Relaxed structures: I-42d CdSiAs2(101) on Pbcn Rh2S3(100)

2 cells of CdSiAs2(101) on 2 of Rh2S3(100), with [010] along [010]; the film is strained by +1.5% and −1.0% in the plane and −0.3% along its normal. The learned potential PET-MAD placed the film on the substrate, for up to three pairs of terminations. DFT then relaxed up to 6 Å on each side of the interface, with the rest of the substrate held and the rest of the film rigid, and the same atoms of each slab alone.

The strained slab of I-42d CdSiAs2(101) alone (40 As, 20 Cd and 20 Si atoms), relaxed in r2SCAN+rVV10:
80
Lattice="5.9894 0 0 0 12.2892 0 0 0 40.32" pbc="T T F"
As 2.043 9.694 7.054
Cd 3.995 8.198 7.53
Cd 3.643 11.374 8.345
As 2.406 1.388 8.662
As 5.862 7.048 8.794
Si 1.161 9.047 9.14
As 2.838 4.968 9.57
Si 3.783 2.891 9.778
As 5.821 10.944 9.786
Si 1.076 0.542 10.434
Si 4.181 6.722 10.47
As 5.7 2.427 10.93
As 2.646 8.497 10.928
Cd 1.232 4.496 11.674
Cd 4.118 10.505 11.775
As 2.353 0.108 12.381
As 5.383 6.243 12.427
Cd 4.128 1.986 13.043
Cd 1.133 8.131 13.043
As 2.623 3.983 13.901
As 5.617 10.127 13.901
Si 4.118 5.761 14.339
Si 1.124 11.906 14.339
As 5.861 1.505 14.987
As 2.866 7.65 14.987
Si 1.124 3.394 15.634
Si 4.119 9.538 15.634
As 5.619 5.173 16.071
As 2.624 11.317 16.071
Cd 4.128 1.024 16.93
Cd 1.133 7.169 16.93
As 2.371 2.894 17.575
As 5.365 9.038 17.575
Cd 4.128 4.764 18.218
Cd 1.133 10.908 18.218
As 5.617 0.616 19.077
As 2.623 6.76 19.077
Si 1.124 2.394 19.515
Si 4.118 8.539 19.515
As 5.861 4.283 20.162
As 2.866 10.427 20.162
Si 4.119 0.026 20.81
Si 1.124 6.171 20.81
As 2.624 1.806 21.247
As 5.619 7.95 21.247
Cd 4.128 3.802 22.106
Cd 1.133 9.946 22.106
As 2.371 5.671 22.75
As 5.365 11.816 22.75
Cd 1.133 1.397 23.394
Cd 4.128 7.541 23.394
As 5.617 3.393 24.253
As 2.623 9.538 24.253
Si 1.124 5.172 24.691
Si 4.118 11.316 24.691
As 2.866 0.916 25.338
As 5.861 7.06 25.338
Si 4.119 2.804 25.986
Si 1.124 8.949 25.986
As 2.624 4.583 26.422
As 5.619 10.728 26.422
Cd 1.133 0.435 27.282
Cd 4.128 6.579 27.282
As 5.354 2.308 27.943
As 2.393 8.464 27.893
Cd 1.109 4.21 28.537
Cd 4.224 10.218 28.652
As 5.634 6.226 29.396
As 2.681 12.275 29.383
Si 1.187 7.998 29.848
Si 4.074 1.851 29.9
As 2.839 3.767 30.501
Si 0.809 11.8 30.619
As 5.828 9.735 30.764
Si 4.154 5.669 31.188
As 2.868 7.666 31.523
As 5.403 1.026 31.689
Cd 0.676 3.313 31.969
Cd 1.014 6.483 32.765
As 5.054 4.995 33.252
